Relaxed surfaces of TiAl2 (I41/amd)

Miller indices refer to the conventional cell with roughly a = 4.0 Å, c = 24.2 Å. A slab's termination, or an adsorbate's site, needn't be the most stable one. Unless it was free, the lattice is the bulk crystal's, which may come from another functional.

A (116) slab (32 Al and 16 Ti atoms), relaxed in RPBE:
48
Lattice="5.6541 0 0 0 14.8972 0 0 0 21.8259" pbc="T T F"
Al 3.57 5.535 7.241
Al 2.084 12.983 7.241
Al 0.638 0.6 7.336
Al 2.174 3.027 7.269
Al 0.757 5.51 7.267
Al 5.016 8.049 7.336
Al 3.481 10.476 7.269
Al 4.897 12.958 7.267
Ti 3.488 0.496 7.5
Ti 2.166 7.944 7.5
Ti 4.942 3.103 7.6
Ti 0.712 10.552 7.6
Al 4.962 1.367 9.725
Al 0.732 3.947 9.717
Al 3.515 3.954 9.729
Ti 4.966 6.329 9.724
Al 0.692 8.816 9.725
Al 2.139 11.402 9.729
Al 4.922 11.396 9.717
Ti 0.688 13.778 9.724
Ti 2.124 1.536 9.819
Al 2.135 6.441 9.777
Ti 3.53 8.985 9.819
Al 3.519 13.889 9.777
Ti 2.124 4.715 12.007
Al 3.519 7.259 12.049
Ti 3.53 12.163 12.007
Al 2.135 14.708 12.049
Al 0.732 2.304 12.109
Al 3.515 2.297 12.097
Al 4.962 4.884 12.101
Ti 0.688 7.37 12.102
Al 2.139 9.746 12.097
Al 4.922 9.752 12.109
Al 0.692 12.332 12.101
Ti 4.966 14.819 12.102
Ti 4.942 3.148 14.226
Ti 0.712 10.597 14.226
Ti 3.488 5.755 14.326
Ti 2.166 13.204 14.326
Al 0.638 5.651 14.49
Al 5.016 13.099 14.49
Al 0.757 0.741 14.559
Al 3.57 0.716 14.584
Al 2.174 3.224 14.557
Al 2.084 8.165 14.584
Al 4.897 8.19 14.559
Al 3.481 10.672 14.557

A (116) slab with H added as an adsorbate (32 Al, 1 H and 16 Ti atoms), relaxed in RPBE with the first 24 atoms held:
49
Lattice="5.6541 0 0 0 14.8972 0 0 0 21.8259" pbc="T T F"
Al 2.174 3.027 6.019
Al 0.757 5.51 6.017
Al 3.57 5.535 5.991
Al 3.481 10.476 6.019
Al 2.084 12.983 5.991
Al 4.897 12.958 6.017
Al 0.638 0.6 6.086
Al 5.016 8.049 6.086
Ti 3.488 0.496 6.25
Ti 4.942 3.103 6.35
Ti 2.166 7.944 6.25
Ti 0.712 10.552 6.35
Al 4.962 1.367 8.475
Al 0.732 3.947 8.467
Al 3.515 3.954 8.479
Ti 4.966 6.329 8.474
Al 2.135 6.441 8.527
Al 0.692 8.816 8.475
Al 2.139 11.402 8.479
Al 4.922 11.396 8.467
Ti 0.688 13.778 8.474
Al 3.519 13.889 8.527
Ti 2.124 1.536 8.569
Ti 3.53 8.985 8.569
Al 3.513 2.297 10.845
Ti 2.126 4.717 10.757
Al 3.524 7.262 10.802
Al 2.141 9.745 10.842
Al 4.949 9.751 10.831
Ti 3.53 12.155 10.761
Al 2.131 14.705 10.797
Al 0.731 2.304 10.858
Al 4.962 4.881 10.853
Ti 0.699 7.371 10.855
Al 0.692 12.33 10.858
Ti 4.963 14.817 10.851
Ti 4.941 3.138 12.974
Ti 0.735 10.591 12.999
Ti 3.495 5.759 13.079
Ti 2.15 13.214 13.087
Al 0.647 5.64 13.241
Al 3.547 10.657 13.217
Al 4.986 13.104 13.233
Al 0.749 0.74 13.315
Al 3.566 0.716 13.341
Al 2.175 3.224 13.306
Al 2.102 8.162 13.339
Al 4.916 8.169 13.321
H 2.025 11.532 14.041

A (116) slab with H added as an adsorbate (32 Al, 1 H and 16 Ti atoms), relaxed in RPBE with the first 24 atoms held:
49
Lattice="5.6541 0 0 0 14.8972 0 0 0 21.8259" pbc="T T F"
Al 2.174 3.027 6.019
Al 0.757 5.51 6.017
Al 3.57 5.535 5.991
Al 3.481 10.476 6.019
Al 2.084 12.983 5.991
Al 4.897 12.958 6.017
Al 0.638 0.6 6.086
Al 5.016 8.049 6.086
Ti 3.488 0.496 6.25
Ti 4.942 3.103 6.35
Ti 2.166 7.944 6.25
Ti 0.712 10.552 6.35
Al 4.962 1.367 8.475
Al 0.732 3.947 8.467
Al 3.515 3.954 8.479
Ti 4.966 6.329 8.474
Al 2.135 6.441 8.527
Al 0.692 8.816 8.475
Al 2.139 11.402 8.479
Al 4.922 11.396 8.467
Ti 0.688 13.778 8.474
Al 3.519 13.889 8.527
Ti 2.124 1.536 8.569
Ti 3.53 8.985 8.569
Al 3.514 2.299 10.844
Ti 2.121 4.718 10.759
Al 3.522 7.261 10.797
Al 2.138 9.747 10.842
Al 4.926 9.75 10.849
Ti 3.537 12.154 10.772
Al 0.698 12.325 10.823
Al 2.142 14.707 10.797
Al 0.73 2.306 10.863
Al 4.958 4.884 10.853
Ti 0.694 7.371 10.854
Ti 4.981 14.815 10.863
Ti 4.929 3.148 12.974
Ti 0.71 10.607 12.971
Ti 3.483 5.77 13.079
Ti 2.112 13.222 13.082
Al 0.632 5.655 13.245
Al 4.907 13.148 13.201
Al 0.727 0.756 13.328
Al 2.161 3.238 13.305
Al 2.084 8.178 13.333
Al 4.895 8.193 13.305
Al 3.486 10.666 13.285
Al 3.542 0.74 13.358
H 0.741 12.236 13.993

A (116) slab with H added as an adsorbate (32 Al, 1 H and 16 Ti atoms), relaxed in RPBE with the first 24 atoms held:
49
Lattice="5.6541 0 0 0 14.8972 0 0 0 21.8259" pbc="T T F"
Al 2.174 3.027 6.019
Al 0.757 5.51 6.017
Al 3.57 5.535 5.991
Al 3.481 10.476 6.019
Al 2.084 12.983 5.991
Al 4.897 12.958 6.017
Al 0.638 0.6 6.086
Al 5.016 8.049 6.086
Ti 3.488 0.496 6.25
Ti 4.942 3.103 6.35
Ti 2.166 7.944 6.25
Ti 0.712 10.552 6.35
Al 4.962 1.367 8.475
Al 0.732 3.947 8.467
Al 3.515 3.954 8.479
Ti 4.966 6.329 8.474
Al 2.135 6.441 8.527
Al 0.692 8.816 8.475
Al 2.139 11.402 8.479
Al 4.922 11.396 8.467
Ti 0.688 13.778 8.474
Al 3.519 13.889 8.527
Ti 2.124 1.536 8.569
Ti 3.53 8.985 8.569
Al 3.514 2.319 10.822
Ti 2.116 4.723 10.758
Al 3.519 7.261 10.801
Al 2.149 9.747 10.843
Ti 3.553 12.167 10.774
Al 0.722 12.322 10.84
Al 2.125 14.71 10.802
Al 0.724 2.307 10.863
Al 4.955 4.885 10.851
Ti 0.691 7.372 10.851
Al 4.927 9.751 10.856
Ti 4.957 14.82 10.866
Ti 4.913 3.15 12.974
Ti 0.727 10.585 12.968
Ti 3.482 5.758 13.079
Ti 2.184 13.243 13.096
Al 0.628 5.649 13.244
Al 5.035 13.041 13.198
Al 0.711 0.746 13.299
Al 3.524 0.775 13.283
Al 2.143 3.241 13.312
Al 2.087 8.163 13.339
Al 4.903 8.186 13.313
Al 3.493 10.654 13.307
H 3.638 13.912 14.172

A (116) slab with N added as an adsorbate (32 Al, 1 N and 16 Ti atoms), relaxed in RPBE with the first 24 atoms held:
49
Lattice="5.6541 0 0 0 14.8972 0 0 0 21.8259" pbc="T T F"
Al 2.174 3.027 6.019
Al 0.757 5.51 6.017
Al 3.57 5.535 5.991
Al 3.481 10.476 6.019
Al 2.084 12.983 5.991
Al 4.897 12.958 6.017
Al 0.638 0.6 6.086
Al 5.016 8.049 6.086
Ti 3.488 0.496 6.25
Ti 4.942 3.103 6.35
Ti 2.166 7.944 6.25
Ti 0.712 10.552 6.35
Al 4.962 1.367 8.475
Al 0.732 3.947 8.467
Al 3.515 3.954 8.479
Ti 4.966 6.329 8.474
Al 2.135 6.441 8.527
Al 0.692 8.816 8.475
Al 2.139 11.402 8.479
Al 4.922 11.396 8.467
Ti 0.688 13.778 8.474
Al 3.519 13.889 8.527
Ti 2.124 1.536 8.569
Ti 3.53 8.985 8.569
Ti 3.555 12.173 10.727
Al 3.51 2.292 10.843
Ti 2.121 4.706 10.754
Al 4.958 4.875 10.847
Al 3.51 7.261 10.806
Ti 0.673 7.372 10.85
Al 4.946 9.762 10.848
Al 2.136 14.679 10.814
Ti 4.964 14.827 10.824
Al 0.734 2.296 10.857
Al 2.149 9.746 10.88
Al 0.705 12.32 10.874
Ti 4.937 3.131 12.967
Ti 3.489 5.729 13.072
Ti 0.763 10.584 13.132
Al 4.97 13.155 13.111
Al 0.63 5.616 13.247
Ti 2.152 13.158 13.236
Al 0.739 0.753 13.325
Al 2.17 3.215 13.298
Al 2.063 8.05 13.285
Al 3.595 10.677 13.327
Al 3.57 0.736 13.364
Al 4.874 8.147 13.356
N 2.064 11.496 14.136

A (116) slab with N added as an adsorbate (32 Al, 1 N and 16 Ti atoms), relaxed in RPBE with the first 24 atoms held:
49
Lattice="5.6541 0 0 0 14.8972 0 0 0 21.8259" pbc="T T F"
Al 2.174 3.027 6.019
Al 0.757 5.51 6.017
Al 3.57 5.535 5.991
Al 3.481 10.476 6.019
Al 2.084 12.983 5.991
Al 4.897 12.958 6.017
Al 0.638 0.6 6.086
Al 5.016 8.049 6.086
Ti 3.488 0.496 6.25
Ti 4.942 3.103 6.35
Ti 2.166 7.944 6.25
Ti 0.712 10.552 6.35
Al 4.962 1.367 8.475
Al 0.732 3.947 8.467
Al 3.515 3.954 8.479
Ti 4.966 6.329 8.474
Al 2.135 6.441 8.527
Al 0.692 8.816 8.475
Al 2.139 11.402 8.479
Al 4.922 11.396 8.467
Ti 0.688 13.778 8.474
Al 3.519 13.889 8.527
Ti 2.124 1.536 8.569
Ti 3.53 8.985 8.569
Al 0.743 2.3 10.837
Al 3.546 2.301 10.83
Ti 2.123 4.7 10.753
Al 4.975 4.88 10.823
Al 3.511 7.245 10.804
Al 4.925 9.768 10.846
Ti 3.529 12.174 10.756
Al 0.697 12.34 10.848
Al 2.142 14.723 10.802
Ti 0.666 7.365 10.888
Al 2.143 9.745 10.853
Ti 4.972 14.835 10.861
Ti 0.717 10.621 12.967
Al 2.191 3.144 13.148
Ti 4.996 3.161 13.07
Ti 2.173 13.223 13.073
Ti 3.631 5.822 13.221
Al 0.774 0.708 13.349
Al 0.849 5.701 13.277
Al 4.899 8.314 13.277
Al 3.48 10.714 13.303
Al 5.023 13.105 13.25
Al 3.595 0.702 13.377
Al 2.082 8.212 13.435
N 4.973 4.8 14.041
